Relaxed surfaces of CsFeSe2 (C2/c)

Miller indices refer to the conventional cell with roughly a = 11.0 Å, b = 11.0 Å, c = 16.9 Å, beta = 99.3°. A slab's termination, or an adsorbate's site, needn't be the most stable one. Unless it was free, the lattice is the bulk crystal's, which may come from another functional.

A (10-1) slab (32 Cs, 32 Fe and 64 Se atoms), relaxed in r2SCAN with the first 72 atoms held:
128
Lattice="11.1023 0 0 0 18.5622 0 0 0 36.1277" pbc="T T F"
Fe 8.998 3.988 12.454
Fe 7.655 13.269 12.454
Se 2.086 2.136 13.148
Se 7.638 2.157 13.063
Se 3.465 11.417 13.148
Se 9.016 11.438 13.063
Fe 3.447 0.305 13.758
Fe 2.104 9.587 13.758
Cs 4.869 4.328 14.207
Cs 0.682 13.609 14.207
Se 10.406 4.527 14.304
Se 3.464 7.654 14.305
Se 6.247 13.808 14.304
Se 2.087 16.935 14.305
Cs 9.023 8.035 14.512
Cs 7.63 17.316 14.512
Fe 0.721 2.728 14.981
Fe 4.83 12.009 14.981
Se 4.819 0.9 15.585
Se 10.455 0.9 15.585
Se 0.733 10.181 15.585
Se 6.198 10.181 15.585
Fe 4.83 8.353 16.188
Fe 0.721 17.634 16.188
Cs 7.63 3.046 16.657
Cs 9.023 12.327 16.657
Se 2.087 3.427 16.864
Se 6.247 6.554 16.866
Se 3.464 12.708 16.864
Se 10.406 15.835 16.866
Cs 0.682 6.753 16.963
Cs 4.869 16.034 16.963
Fe 3.447 1.494 17.412
Fe 2.104 10.775 17.412
Se 3.465 8.945 18.022
Se 2.086 18.226 18.022
Se 9.016 8.924 18.106
Se 7.638 18.205 18.106
Fe 7.655 7.093 18.716
Fe 8.998 16.374 18.716
Cs 10.42 1.834 19.165
Cs 6.233 11.115 19.165
Se 4.855 2.033 19.262
Se 9.015 5.16 19.263
Se 0.696 11.314 19.262
Se 7.638 14.441 19.263
Cs 3.472 5.541 19.47
Cs 2.079 14.822 19.47
Fe 6.272 0.234 19.939
Fe 10.381 9.515 19.939
Se 0.647 7.687 20.543
Se 6.284 7.687 20.543
Se 4.904 16.968 20.543
Se 10.37 16.968 20.543
Fe 10.381 5.86 21.146
Fe 6.272 15.141 21.146
Cs 2.079 0.552 21.615
Cs 3.472 9.833 21.615
Se 7.638 0.933 21.822
Se 0.696 4.06 21.824
Se 9.015 10.214 21.822
Se 4.855 13.341 21.824
Cs 6.233 4.259 21.921
Cs 10.42 13.54 21.921
Fe 7.655 8.282 22.37
Fe 8.998 17.563 22.37
Se 9.016 6.451 22.98
Se 7.638 15.732 22.98
Se 3.465 6.43 23.064
Se 2.086 15.711 23.064
Fe 2.104 4.599 23.674
Fe 3.447 13.88 23.674
Se 7.158 4.755 8.119
Se 9.496 14.036 8.119
Cs 9.786 6.895 9.165
Cs 6.867 16.176 9.165
Se 7.559 0.979 9.379
Se 9.095 10.261 9.379
Cs 2.44 1.123 9.48
Cs 3.111 10.404 9.48
Se 4.493 7.109 9.652
Se 1.058 16.391 9.652
Fe 7.817 3.33 9.824
Fe 8.836 12.611 9.824
Fe 5.965 5.432 10.014
Fe 10.688 14.713 10.014
Se 10.153 3.49 10.454
Se 6.501 12.771 10.454
Se 4.973 3.389 10.693
Se 0.578 12.67 10.693
Fe 6.231 1.474 11.291
Fe 10.423 10.755 11.291
Cs 1.971 5.525 11.717
Cs 3.58 14.806 11.717
Cs 10.43 0.01 11.93
Se 7.541 5.841 11.9
Se 0.706 8.949 11.921
Cs 6.223 9.291 11.93
Se 9.112 15.122 11.9
Se 4.845 18.23 11.921
Se 3.561 2.746 24.228
Cs 0.672 8.577 24.198
Se 6.257 8.919 24.206
Se 1.99 12.027 24.228
Cs 4.879 17.858 24.198
Se 10.396 18.2 24.206
Cs 9.131 3.062 24.411
Cs 7.522 12.343 24.411
Fe 4.871 7.114 24.837
Fe 0.68 16.395 24.837
Se 6.129 5.199 25.435
Se 10.524 14.48 25.435
Se 0.949 5.097 25.674
Se 4.602 14.378 25.674
Fe 5.137 3.155 26.114
Fe 0.414 12.436 26.114
Fe 3.285 5.257 26.303
Fe 2.266 14.538 26.303
Se 6.609 1.478 26.476
Se 10.044 10.759 26.476
Cs 8.662 7.464 26.648
Cs 7.992 16.745 26.648
Se 3.544 7.608 26.748
Se 2.008 16.889 26.748
Cs 1.316 1.692 26.962
Cs 4.235 10.973 26.962
Se 3.945 3.832 28.009
Se 1.607 13.113 28.009

A (100) slab (16 Cs, 16 Fe and 32 Se atoms), relaxed in r2SCAN with the first 20 atoms held:
64
Lattice="11.1023 0 0 0 16.8107 0 0 0 28.124" pbc="T T F"
Fe 3.447 6.671 12.449
Fe 7.655 15.077 12.449
Fe 0.721 3.994 12.89
Fe 10.381 12.399 12.89
Se 4.855 8.198 13.625
Se 6.247 16.603 13.625
Cs 10.42 7.98 13.665
Cs 0.682 16.386 13.665
Se 2.086 5.553 14.022
Se 9.016 13.958 14.022
Se 7.638 5.585 14.102
Se 3.465 13.991 14.102
Se 10.406 2.94 14.499
Cs 4.869 3.158 14.459
Se 0.696 11.346 14.499
Cs 6.233 11.563 14.459
Fe 6.272 7.144 15.234
Fe 4.83 15.55 15.234
Fe 8.998 4.467 15.675
Fe 2.104 12.872 15.675
Cs 4.142 7.374 8.072
Cs 6.957 15.777 8.07
Se 2.28 4.373 8.476
Se 8.821 12.775 8.476
Se 5.195 1.807 9.216
Se 5.905 10.211 9.22
Fe 3.742 3.349 10.019
Fe 7.36 11.752 10.021
Fe 1.72 5.169 10.576
Fe 9.383 13.576 10.575
Se 2.005 7.649 10.85
Se 9.096 16.054 10.848
Cs 7.516 7.599 10.998
Cs 3.588 16.006 10.999
Se 10.552 5.049 11.22
Se 4.797 5.133 11.218
Se 0.55 13.455 11.22
Se 6.305 13.537 11.219
Cs 7.894 2.602 11.561
Cs 3.207 11.008 11.563
Se 2.197 2.506 11.75
Se 8.906 10.909 11.752
Se 3.355 0.229 16.373
Se 7.748 8.632 16.374
Cs 8.758 0.13 16.561
Cs 2.343 8.536 16.563
Se 10.349 6.005 16.907
Se 5.001 6.089 16.904
Se 0.754 14.412 16.905
Se 6.101 14.494 16.904
Cs 1.965 3.539 17.126
Cs 9.139 11.943 17.125
Se 7.556 3.49 17.274
Se 3.545 11.895 17.276
Fe 7.271 5.969 17.548
Fe 3.832 14.373 17.549
Fe 9.293 7.79 18.105
Fe 1.809 16.197 18.103
Se 0.354 0.928 18.904
Se 10.747 9.331 18.908
Se 7.831 6.765 19.648
Se 3.27 15.174 19.648
Cs 9.693 3.764 20.052
Cs 1.406 12.172 20.054

A (111) slab (32 Cs, 32 Fe and 64 Se atoms), relaxed in r2SCAN:
128
Lattice="15.6992 0 0 5.9005 19.2625 0 0 0 28.6806" pbc="T T F"
Cs 10.82 17.757 8.837
Cs 18.67 17.757 8.837
Se 2.992 1.548 8.884
Se 10.842 1.548 8.884
Se 6.785 1.584 8.901
Se 14.635 1.584 8.901
Cs 8.829 4.678 8.923
Cs 16.679 4.678 8.923
Cs 6.848 17.815 8.868
Cs 14.698 17.815 8.868
Se 4.915 5.085 8.954
Se 12.764 5.085 8.954
Cs 4.91 8.752 8.994
Cs 12.759 8.752 8.994
Se 8.842 8.484 9.496
Se 16.692 8.484 9.496
Fe 4.874 2.811 9.702
Fe 12.723 2.811 9.702
Se 6.926 11.799 9.774
Se 10.742 11.807 9.773
Se 14.776 11.799 9.774
Se 18.591 11.807 9.773
Se 4.911 15.072 10.213
Se 12.761 15.072 10.213
Se 8.826 15.26 10.165
Se 16.675 15.26 10.165
Fe 8.837 10.583 10.412
Fe 16.686 10.583 10.412
Fe 6.913 13.899 10.798
Fe 10.75 13.908 10.797
Fe 14.763 13.899 10.798
Fe 18.6 13.908 10.797
Fe 2.954 1.33 11.228
Fe 10.803 1.33 11.228
Fe 6.859 1.365 11.24
Fe 14.708 1.365 11.24
Fe 4.929 4.891 11.334
Fe 12.779 4.891 11.334
Se 0.974 0.269 12.023
Se 8.824 0.269 12.023
Se 3.056 3.556 11.975
Se 6.805 3.583 12.014
Se 10.905 3.556 11.975
Se 14.655 3.583 12.014
Se 4.915 0.14 12.07
Se 12.764 0.14 12.07
Se 4.911 6.958 12.471
Se 12.761 6.958 12.471
Cs 8.851 6.689 12.578
Cs 16.7 6.689 12.578
Cs 4.907 10.613 12.607
Cs 12.756 10.613 12.607
Se 8.838 10.319 12.834
Se 16.688 10.319 12.834
Se 6.896 13.664 13.167
Se 10.768 13.675 13.166
Se 14.746 13.664 13.167
Se 18.617 13.675 13.166
Cs 8.829 16.741 13.648
Cs 16.678 16.741 13.648
Cs 12.76 16.689 13.673
Cs 20.61 16.689 13.673
Fe 8.834 12.505 13.828
Fe 16.684 12.505 13.828
Fe 4.916 6.757 14.853
Fe 12.765 6.757 14.853
Cs 4.922 2.521 15.033
Cs 12.771 2.521 15.033
Cs 0.99 2.573 15.007
Cs 8.839 2.573 15.007
Se 2.983 5.588 15.515
Se 6.854 5.599 15.514
Se 10.832 5.588 15.515
Se 14.703 5.599 15.514
Se 4.912 8.944 15.847
Se 12.761 8.944 15.847
Cs 8.844 8.65 16.073
Cs 16.693 8.65 16.073
Cs 4.9 12.573 16.103
Cs 12.749 12.573 16.103
Se 8.839 12.305 16.21
Se 16.689 12.305 16.21
Se 8.835 19.122 16.61
Se 16.685 19.122 16.61
Se 6.945 15.68 16.667
Se 10.694 15.706 16.706
Se 14.795 15.68 16.667
Se 18.544 15.706 16.706
Se 12.776 18.993 16.657
Se 20.625 18.993 16.657
Fe 8.821 14.371 17.346
Fe 16.671 14.371 17.346
Fe 6.891 17.897 17.441
Fe 14.741 17.897 17.441
Fe 10.796 17.932 17.452
Fe 18.646 17.932 17.452
Fe 3 5.354 17.884
Fe 6.837 5.363 17.882
Fe 10.85 5.354 17.884
Fe 14.686 5.363 17.882
Fe 4.914 8.68 18.269
Fe 12.763 8.68 18.269
Se 4.925 4.003 18.516
Se 12.774 4.003 18.516
Se 8.839 4.19 18.468
Se 16.689 4.19 18.468
Se 3.009 7.455 18.908
Se 6.824 7.464 18.907
Se 10.858 7.455 18.908
Se 14.673 7.464 18.907
Fe 8.877 16.451 18.978
Fe 16.726 16.451 18.978
Se 4.908 10.779 19.185
Se 12.757 10.779 19.185
Cs 8.84 10.51 19.686
Cs 16.69 10.51 19.686
Se 8.835 14.177 19.727
Se 16.685 14.177 19.727
Cs 6.902 1.447 19.813
Cs 14.752 1.447 19.813
Cs 2.93 1.506 19.843
Cs 10.779 1.506 19.843
Cs 4.921 14.584 19.757
Cs 12.77 14.584 19.757
Se 6.965 17.679 19.78
Se 10.758 17.715 19.797
Se 14.814 17.679 19.78
Se 18.608 17.715 19.797
